Relaxed structures: amorphous Hf54Sc25Zr21 oxide

A learned potential made each cell by melting and quenching, and DFT then relaxed it at 0 K.

A cell of the glass, with its volume free (Hf19O64Sc8Zr7), relaxed in r2SCAN+rVV10:
98
Lattice="10.6681 0 0 0 10.6681 0 0 0 10.6681" pbc="T T T"
O 5.455 1.507 0.595
O 8.975 2.074 0.81
O 10.201 5.846 0.837
O 4.294 4.813 0.908
O 3.486 7.355 1.014
O 7.466 10.385 1.144
O 2.721 2.648 1.225
Sc 9.22 9.339 1.212
Zr 9.136 4.138 1.305
O 0.47 8.27 1.316
Zr 2.355 8.976 1.253
O 6.045 6.662 1.38
O 4.663 9.675 1.358
Zr 0.685 1.579 1.472
O 2.281 0.288 1.676
O 7.106 3.685 1.656
Hf 7.204 1.602 1.884
O 0.447 3.614 2.002
Hf 4.07 1.339 2.18
Hf 2.755 4.387 2.265
O 10.125 0.082 2.358
Hf 5.831 4.922 2.516
Zr 4.973 7.889 2.591
Hf 10.333 6.902 2.671
O 8.697 8.071 2.726
O 4.428 3.36 2.938
O 9.19 5.14 3.168
O 5.884 1.191 3.322
O 1.394 5.772 3.252
O 3.155 8.502 3.362
O 8.398 1.942 3.481
O 4.058 5.924 3.473
O 0.653 1.952 3.858
O 6.659 6.481 3.891
O 5.904 9.097 3.921
O 3.428 0.733 4.014
Sc 0.369 4.01 4.039
O 0.649 8.017 4.106
Hf 9.837 0.611 4.275
O 2.407 3.682 4.252
O 6.38 3.946 4.324
Hf 2.456 7.046 4.62
Hf 7.611 8.204 4.614
Sc 7.024 2.03 5.03
O 9.019 9.568 4.958
Sc 4.302 4.204 5.064
Sc 4.609 10.154 5.062
Zr 7.92 5.178 5.181
Zr 2.157 1.577 5.354
O 8.929 6.95 5.448
O 0.764 10.581 5.384
O 9.815 4.314 5.535
O 8.865 1.413 5.878
Hf 0.005 8.718 5.948
O 3.817 8.394 6.026
O 5.914 0.689 6.102
O 3.396 5.733 6.144
O 3.945 2.677 6.192
O 1.164 6.953 6.272
O 7.678 3.549 6.502
O 3.269 0.217 6.645
O 1.151 2.84 6.64
O 6.207 5.408 6.563
O 6.665 8.25 6.635
Sc 5.011 6.898 6.913
Hf 9.63 2.858 6.959
O 1.3 9.25 7.514
Hf 4.747 1.445 7.596
O 9.542 8.923 7.666
Zr 1.952 5.915 7.87
Hf 3.204 9.264 7.981
O 10.54 1.363 8.151
O 8.127 6.343 8.239
Hf 7.062 4.414 8.352
O 0.147 4.62 8.359
Hf 7.722 8.404 8.378
O 3.621 7.249 8.452
Hf 1.449 2.809 8.7
O 5.784 2.779 8.657
O 8.477 2.832 8.653
O 4.75 10.387 8.774
O 3.222 1.959 8.966
O 2.705 4.452 9.075
O 0.837 7.017 9.148
O 5.422 5.195 9.196
Hf 0.286 8.972 9.249
O 7.648 10.464 9.175
Hf 9.696 6.028 9.531
Hf 9.161 1.218 9.588
O 6.12 8.241 9.725
O 2.267 9.327 9.876
Sc 4.323 3.49 9.959
O 9.162 8.049 10.037
O 8.294 4.723 10.192
O 0.437 2.394 10.329
Sc 4.842 6.649 10.379
Hf 5.917 10.165 10.442
O 10.367 10.47 10.488

A cell of the glass, with its volume free (Hf19O67Sc10Zr7), relaxed in r2SCAN+rVV10:
103
Lattice="10.8276 0 0 0 10.8276 0 0 0 10.8276" pbc="T T T"
O 3.589 3.011 0.134
O 8.209 7.961 0.182
O 5.762 1.356 0.41
O 2.969 0.418 0.508
Hf 9.828 2.407 0.501
O 4.602 5.192 0.514
Sc 1.261 10.223 0.505
O 0.674 1.313 0.555
O 1.897 8.156 0.6
Hf 5.745 3.494 0.689
Sc 3.725 6.896 0.75
O 10.084 9.933 0.945
O 5.111 9.857 0.977
O 0.53 3.676 1.295
O 7.107 4.904 1.34
Sc 8.807 6.218 1.276
O 0.048 6.256 1.4
Zr 2.31 2.187 1.493
Hf 6.407 8.361 1.467
O 9.158 1.583 2.173
O 7.37 10.046 2.216
Hf 5.673 0.522 2.407
O 4.835 7.418 2.356
O 2.476 6.346 2.531
Hf 1.039 7.904 2.506
O 1.64 9.826 2.494
O 5.87 2.997 2.687
Hf 9.223 10.505 2.73
O 7.433 7.044 2.833
O 3.854 1.336 2.948
O 2.692 3.752 2.897
Zr 0.976 4.845 2.9
O 9.953 8.539 3.015
Hf 6.923 4.829 3.314
O 1.36 1.304 3.369
O 9.039 5.246 3.385
O 4.812 9.869 3.619
O 0.271 6.543 4.02
Zr 2.803 10.551 4.019
Sc 4.229 3.137 4.112
O 5.089 5.13 4.11
Hf 3.935 6.794 4.052
O 6.596 0.741 4.283
Hf 8.928 7.322 4.281
O 2.301 8.267 4.323
O 9.752 0.03 4.641
O 0.367 3.71 4.558
O 7.584 3.656 4.806
O 7.726 8.809 4.989
Zr 0.362 1.495 5.061
Hf 5.923 9.775 5.418
O 2.85 2.493 5.456
Hf 9.427 4.35 5.459
O 2.712 5.792 5.46
O 4.8 7.923 5.483
Hf 1.17 7.174 5.736
O 1.569 10.756 5.663
Hf 7.198 1.909 5.835
O 8.477 6.115 5.818
O 9.306 2.294 5.913
O 10.195 8.101 6.03
O 4.187 10.72 6.027
O 5.357 2.571 6.079
Sc 9.014 9.797 6.35
Sc 1.867 4.05 6.386
O 7.301 0.029 6.645
O 0.307 5.53 6.564
O 0.76 2.452 6.953
Hf 3.857 1.621 7.12
O 1.982 8.218 7.349
O 10.269 0.177 7.446
Zr 4.107 7.915 7.448
O 9.182 4.324 7.57
Sc 9.458 6.628 7.599
O 5.882 8.803 7.637
Sc 1.334 10.274 7.645
O 3.122 3.48 7.911
Hf 9.911 2.145 7.987
O 7.735 2.344 8.021
O 4.371 6.209 8.248
O 8.784 8.574 8.252
O 2.733 0.507 8.482
O 5.237 1 8.639
O 7.611 6.223 8.595
Zr 7.859 4.304 9.13
O 10.773 6.668 9.155
Hf 6.912 7.999 9.153
O 3.554 8.853 9.325
O 5.847 3.901 9.424
Zr 3.86 4.577 9.423
O 10.628 3.218 9.525
Sc 1.596 7.716 9.461
O 0.523 9.514 9.466
Hf 7.037 1.196 9.577
O 9.219 0.907 9.786
O 7.215 10.034 9.829
Hf 9.317 9.659 9.962
Hf 4.242 10.636 10.028
O 2.312 5.821 10.093
Sc 0.334 5.097 10.378
O 9.155 4.94 10.632
O 5.616 7.569 10.612
O 7.771 2.793 10.701

A cell of the glass, with its volume free (Hf19O66Sc8Zr8), relaxed in r2SCAN+rVV10:
101
Lattice="10.7028 0 0 0 10.7028 0 0 0 10.7028" pbc="T T T"
O 1.668 4.99 0.006
Hf 1.01 0.887 0.125
Hf 8.573 8.907 0.418
Zr 8.169 5.594 0.776
O 9.651 10.539 0.795
Sc 3.403 6.031 0.886
O 5.024 7.282 1.049
Zr 7.161 2.334 1.148
O 2.375 2.858 1.061
O 2.676 0.062 1.163
O 9.567 7.26 1.177
O 2.284 7.904 1.152
Sc 4.142 1.632 1.425
Hf 0.417 3.813 1.399
O 5.953 0.716 1.66
O 5.559 3.335 1.846
O 8.796 3.745 1.903
O 7.198 8.776 1.867
O 0.582 1.601 2.056
O 1.194 5.659 2.428
O 7.219 6.054 2.382
O 0.523 9.367 2.533
O 8.2 1.356 2.741
Hf 0.258 7.38 2.653
Hf 2.732 9.4 2.663
Hf 9.994 0.203 2.815
O 4.008 5.706 2.805
O 4.694 9.223 2.947
Zr 5.724 7.161 3.022
Hf 6.604 10.257 3.161
O 3.814 2.006 3.328
O 0.222 3.58 3.461
Hf 4.884 3.848 3.671
Hf 1.801 2.162 3.921
O 8.66 9.852 3.892
Hf 8.955 2.972 3.958
O 2.031 7.91 4.01
O 2.272 0.029 4.163
O 9.786 7.057 4.239
O 6.841 3.236 4.332
Sc 2.392 5.907 4.279
O 10.537 1.344 4.447
O 2.856 3.933 4.37
O 5.72 5.692 4.523
O 6.577 8.445 4.508
O 6.087 0.359 4.946
O 8.708 4.541 5.228
Hf 8.482 8.386 5.18
O 1.05 5.347 5.748
O 8.6 1.889 5.753
O 4.99 3.444 5.801
O 4.206 8.424 5.909
Zr 2.499 9.674 5.94
Sc 6.596 1.949 6.038
O 1.717 2.339 5.99
Hf 6.716 4.872 5.997
O 3.449 5.815 6.096
Zr 9.945 5.789 6.106
O 7.701 6.675 6.216
Sc 5.737 9.67 6.346
Hf 3.023 3.861 6.5
Zr 10.491 1.664 6.58
O 9.876 7.866 6.701
O 0.668 10.428 6.664
O 3.782 0.139 6.843
O 7.779 9.381 6.859
Hf 4.107 7.089 7.434
O 7.27 3.407 7.625
O 10.315 3.613 7.643
O 6.133 0.661 7.729
O 5.619 5.546 7.681
O 2.301 8.442 7.658
Sc 0.195 8.989 8.023
O 4.08 2.943 8.061
Zr 7.976 7.518 8.093
O 5.849 8.142 8.066
O 2.112 4.58 8.227
O 9.313 5.902 8.192
O 9.492 1.198 8.268
Sc 7.853 0.095 8.672
Hf 4.248 0.875 8.696
Sc 5.749 3.962 8.997
Hf 8.963 3.103 9.111
Hf 0.468 5.432 9.083
O 9.107 8.973 9.078
O 0.807 7.332 9.313
O 2.371 1.455 9.372
O 3.781 7.158 9.5
O 4.106 9.77 9.713
O 0.939 9.945 9.689
Zr 2.891 3.47 9.829
Hf 2.36 8.576 9.944
O 7.821 1.654 10.063
O 7.407 7.116 10.131
Hf 5.551 8.314 10.145
O 6.931 9.755 10.129
O 4.907 2.102 10.221
O 7.344 4.107 10.307
O 4.36 4.722 10.32
O 10.669 2.56 10.378
O 9.877 4.813 10.531

A cell of the glass, with its volume free (Hf19O64Sc8Zr7), relaxed in r2SCAN+rVV10:
98
Lattice="10.4982 0 0 0 10.4982 0 0 0 10.4982" pbc="T T T"
O 8.473 4.297 0.043
O 5.75 5.972 0.181
O 0.397 1.368 0.381
O 8.299 1.474 0.355
O 3.044 3.073 0.617
O 0.546 3.99 0.615
O 2.553 5.903 0.557
O 7.906 7.584 0.738
O 9.891 9.466 0.749
O 10.403 6.604 0.811
Sc 4.134 9.973 0.844
Sc 6.49 1.328 1.215
O 1.977 9.824 1.345
Hf 5.995 7.77 1.409
Zr 2.131 7.73 1.534
Hf 2.143 1.446 1.591
Hf 5.847 4.48 1.629
Hf 9.549 4.866 1.797
O 4.002 8.192 1.813
O 6.048 9.849 1.803
Hf 9.483 0.704 1.892
Hf 2.393 4.509 2.032
Hf 9.28 8.09 2.202
O 3.923 0.922 2.335
O 6.101 2.694 2.572
O 7.662 4.699 2.56
O 9.454 2.86 2.703
O 4.223 4.237 2.766
O 5.677 6.257 2.785
O 0.677 0.968 3.041
O 7.741 0.959 2.955
O 2.835 6.288 3.11
O 0.777 8.058 3.09
O 2.22 2.765 3.239
O 7.325 8.149 3.195
O 0.731 4.816 3.281
O 9.309 6.383 3.267
O 9.369 9.72 3.383
Hf 7.625 2.929 3.915
Zr 7.429 6.228 4.114
Sc 3.903 1.682 4.245
Zr 6.687 10.048 4.157
Hf 0.374 2.842 4.329
Hf 4.554 5.402 4.448
Hf 1.355 6.572 4.5
Zr 0.616 9.939 4.53
O 6.427 4.464 4.726
O 4.764 10.25 4.806
O 6.664 1.61 5.114
O 9.158 3.87 5.193
O 1.963 8.528 5.249
O 2.371 0.727 5.334
O 5.686 6.945 5.258
O 10.232 1.218 5.493
O 4.222 3.371 5.47
O 2.931 5.715 5.606
O 8.179 6.532 5.947
O 7.406 9.355 5.875
O 1.409 3.372 5.97
O 0.286 6.212 6.104
O 10.066 9.168 6.067
Hf 3.466 9.754 6.47
Sc 6.129 2.348 6.885
Hf 3.033 4.14 6.972
Hf 9.235 5.097 7.005
Hf 6.697 7.51 6.981
Sc 1.161 1.581 7.069
Sc 0.81 8.044 7.235
Hf 8.838 10.252 7.326
O 2.826 7.973 7.389
O 5.071 8.763 7.413
O 4.563 0.894 7.566
O 7.607 3.769 7.627
O 7.275 0.968 7.809
O 1.836 10.249 7.777
O 5.369 6.215 7.964
O 4.876 3.621 8.074
O 10.032 1.258 8.31
O 2.414 2.675 8.257
O 10.406 4.09 8.436
O 7.884 6.256 8.404
O 7.626 8.886 8.389
O 2.68 5.546 8.482
O 10.382 6.657 8.502
O 10.115 9.162 8.629
Sc 5.922 10.162 8.607
Hf 3.898 7.309 8.839
Zr 6.488 4.784 9.037
Hf 4.032 2.274 9.478
Sc 8.933 7.701 9.52
Zr 1.011 5.492 9.66
Zr 9.641 2.708 9.802
Hf 1.083 10.045 9.818
O 2.062 8.18 9.902
O 5.086 8.578 10.018
O 2.834 0.691 10.115
O 5.325 0.789 10.163
O 5.773 3.297 10.446

A cell of the glass, with its volume free (Hf18O65Sc10Zr7), relaxed in r2SCAN+rVV10:
100
Lattice="10.6369 0 0 0 10.6369 0 0 0 10.6369" pbc="T T T"
O 9.65 8.206 0.096
O 0.196 1.472 0.3
Hf 6.213 5.484 0.437
Sc 3.49 7.343 0.393
Sc 7.893 9.28 0.377
Zr 5.046 10.25 0.404
Hf 8.799 1.57 0.722
O 2.143 2.882 0.722
O 6.945 0.78 0.851
O 5.035 3.866 0.946
Hf 0.524 9.504 0.87
Hf 0.551 6.379 1.074
O 4.524 1.341 1.433
O 7.706 3.246 1.401
O 6.231 8.916 1.4
O 3.518 9.117 1.507
O -0.001 4.036 1.597
O 2.401 5.917 1.555
O 4.908 6.549 1.598
O 9.291 10.225 1.707
O 1.496 0.181 2.134
O 7.21 5.654 2.195
Zr 6.141 2.312 2.331
O 9.697 6.197 2.414
O 0.622 8.148 2.35
Zr 0.992 2.201 2.474
O 9.567 1.908 2.63
Zr 8.828 4.374 2.838
Sc 3.771 5.267 2.858
Sc 6.146 7.632 2.972
Zr 2.85 9.775 3.352
O 4.96 3.531 3.524
O 2.358 3.713 3.542
O 7.913 8.621 3.528
O 6.83 0.858 3.642
Hf 8.683 10.594 3.714
Hf 9.618 7.566 3.835
O 3.816 0.702 4.1
O 7.481 3.381 4.1
O 4.745 8.819 4.141
O 5.184 6.329 4.191
O 2.727 6.321 4.322
O 1.153 1.392 4.359
O 10.391 4.226 4.458
O 8.266 5.989 4.658
O 10.102 9.406 4.712
Sc 6.207 4.819 4.835
Hf 3.717 2.607 4.888
O 9.199 1.362 5.048
O 2.198 8.894 5.012
Hf 1.538 4.994 5.094
O 0.115 6.803 5.314
Sc 5.437 10.409 5.264
Sc 3.914 7.45 5.567
O 5.349 1.748 5.811
Hf 7.389 2.039 5.77
O 4.402 4.264 5.862
O 7.339 10.521 5.908
Zr 0.242 1.79 6.035
O 2.012 3.097 6.029
Hf 9.432 5.224 6.129
Hf 0.668 9.038 6.378
O 9.273 3.22 6.671
O 6.781 4.057 6.653
O 0.646 5.104 7.029
O 5.496 6.814 6.952
O 1.689 0.259 7.127
O 4.784 9.495 7.053
O 9.949 0.019 7.212
O 3.044 5.728 7.287
O 2.35 8.286 7.472
O 7.439 1.706 7.825
Zr 5.039 4.958 7.763
Sc 2.231 3.914 7.858
O 8.591 5.512 7.916
O 10.505 7.799 7.85
O 7.804 8.305 7.912
Sc 7.897 10.344 7.887
Hf 3.214 9.99 8.256
Hf 7.978 3.557 8.36
Sc 1.532 6.669 8.414
O 0.816 2.522 8.46
Hf 5.85 7.974 8.607
O 3.98 3.414 8.678
Hf 0.22 0.67 8.956
Hf 9.034 7.104 9.079
O 6.474 4.374 9.329
O 3.984 0.793 9.545
O 6.498 9.802 9.49
O 1.805 4.904 9.571
O 4.799 6.321 9.552
O 4.176 8.79 9.642
O 9.045 0.072 9.726
O 1.503 10.065 9.72
O 9.142 2.964 9.846
O 10.106 5.609 10.108
O 7.206 7.134 10.109
Hf 0.427 3.639 10.282
O 1.541 7.62 10.398
Hf 3.867 2.607 10.54

A cell of the glass, with its volume free (Hf19O66Sc8Zr8), relaxed in r2SCAN+rVV10:
101
Lattice="10.8041 0 0 0 10.8041 0 0 0 10.8041" pbc="T T T"
O 5.709 0.482 0.044
Hf 10.591 5.07 0.488
Hf 1.623 2.26 0.59
O 3.64 2.655 0.754
Sc 2.816 6.527 0.769
Hf 1.259 9.889 0.791
Hf 7.382 1.087 1.164
O 10.254 9.075 1.17
Hf 4.655 9.832 1.165
O 8.964 6.883 1.462
O 0.807 6.328 1.714
O 9.252 4.174 1.755
O 1.636 0.779 1.901
O 4.351 7.978 1.911
O 6.069 5.303 2.004
O 0.835 3.47 2.084
O 6.448 10.185 2.15
Zr 4.686 3.642 2.215
O 6.111 2.167 2.405
O 3.489 5.514 2.545
Hf 7.982 5.495 2.623
O 1.43 9.131 2.718
O 8.53 1.456 2.793
Zr 10.612 7.774 2.889
O 3.849 10.545 2.951
Hf 9.974 2.897 3.297
Hf 4.994 6.754 3.311
O 3.211 3.101 3.45
Sc 1.785 4.781 3.513
O 0.132 1.112 3.838
Zr 1.907 0.089 3.884
O 8.135 3.96 3.99
O 9.302 6.507 4.048
O 9.233 9.117 3.996
Hf 5.561 10.388 4.005
O 6.838 6.219 4.213
O 1.027 6.643 4.231
Hf 7.101 2.255 4.33
O 5.544 3.941 4.333
O 6.129 8.506 4.362
O 10.792 4.081 4.719
O 5.219 1.491 4.847
Hf 9.637 0.018 4.997
Sc 8.013 7.803 4.995
O 7.293 0.251 5.086
O 4.085 7.055 5.052
O 9.123 2.04 5.198
O 0.711 9.913 5.333
O 2.51 1.348 5.435
Zr 3.911 3.172 5.41
O 2.466 4.604 5.434
Zr 10.662 6.034 5.766
O 4.502 10.064 5.778
Hf 6.737 4.914 5.857
Sc 5.257 8.261 6.321
O 6.867 2.866 6.457
Sc 2.98 6.216 6.515
O 8.756 4.963 6.557
O 6.874 6.94 6.622
O 9.465 7.598 6.576
Zr 9.893 3.144 6.685
O 4.904 4.915 6.66
Hf 5.684 0.712 6.777
O 1.239 7.176 6.85
Sc 0.266 8.917 7.144
O 9.699 10.642 7.054
O 4.154 2.106 7.218
Hf 2.43 0.967 7.403
O 0.274 4.705 7.379
O 6.48 9.639 7.373
O 0.714 2.091 7.485
O 4.088 7.535 7.871
Sc 8.299 6.564 8.042
O 1.859 9.923 7.996
O 2.992 4.993 8.214
O 9.035 2.306 8.323
O 4.238 10.77 8.41
O 7.001 5.077 8.541
O 6.538 1.149 8.573
Zr 1.455 3.922 8.792
Hf 4.893 5.325 8.827
Hf 7.208 3.035 8.901
Zr 9.861 0.456 9.032
Hf 3.335 9 9.125
O 10.33 9.171 9.15
O 2.45 2.134 9.303
Hf 6.585 9.915 9.322
O 5.238 3.44 9.411
O 7.653 8.1 9.375
Sc 4.39 1.662 9.778
O 9.763 6.268 9.77
O 5.113 8.849 10.173
O 0.082 3.288 10.28
O 8.318 10.627 10.324
O 0.454 0.65 10.464
O 4.354 6.076 10.5
Hf 9.28 8.087 10.519
O 1.743 5.023 10.56
O 2.125 8.234 10.584
O 7.651 2.622 10.758
O 3.131 10.542 10.79
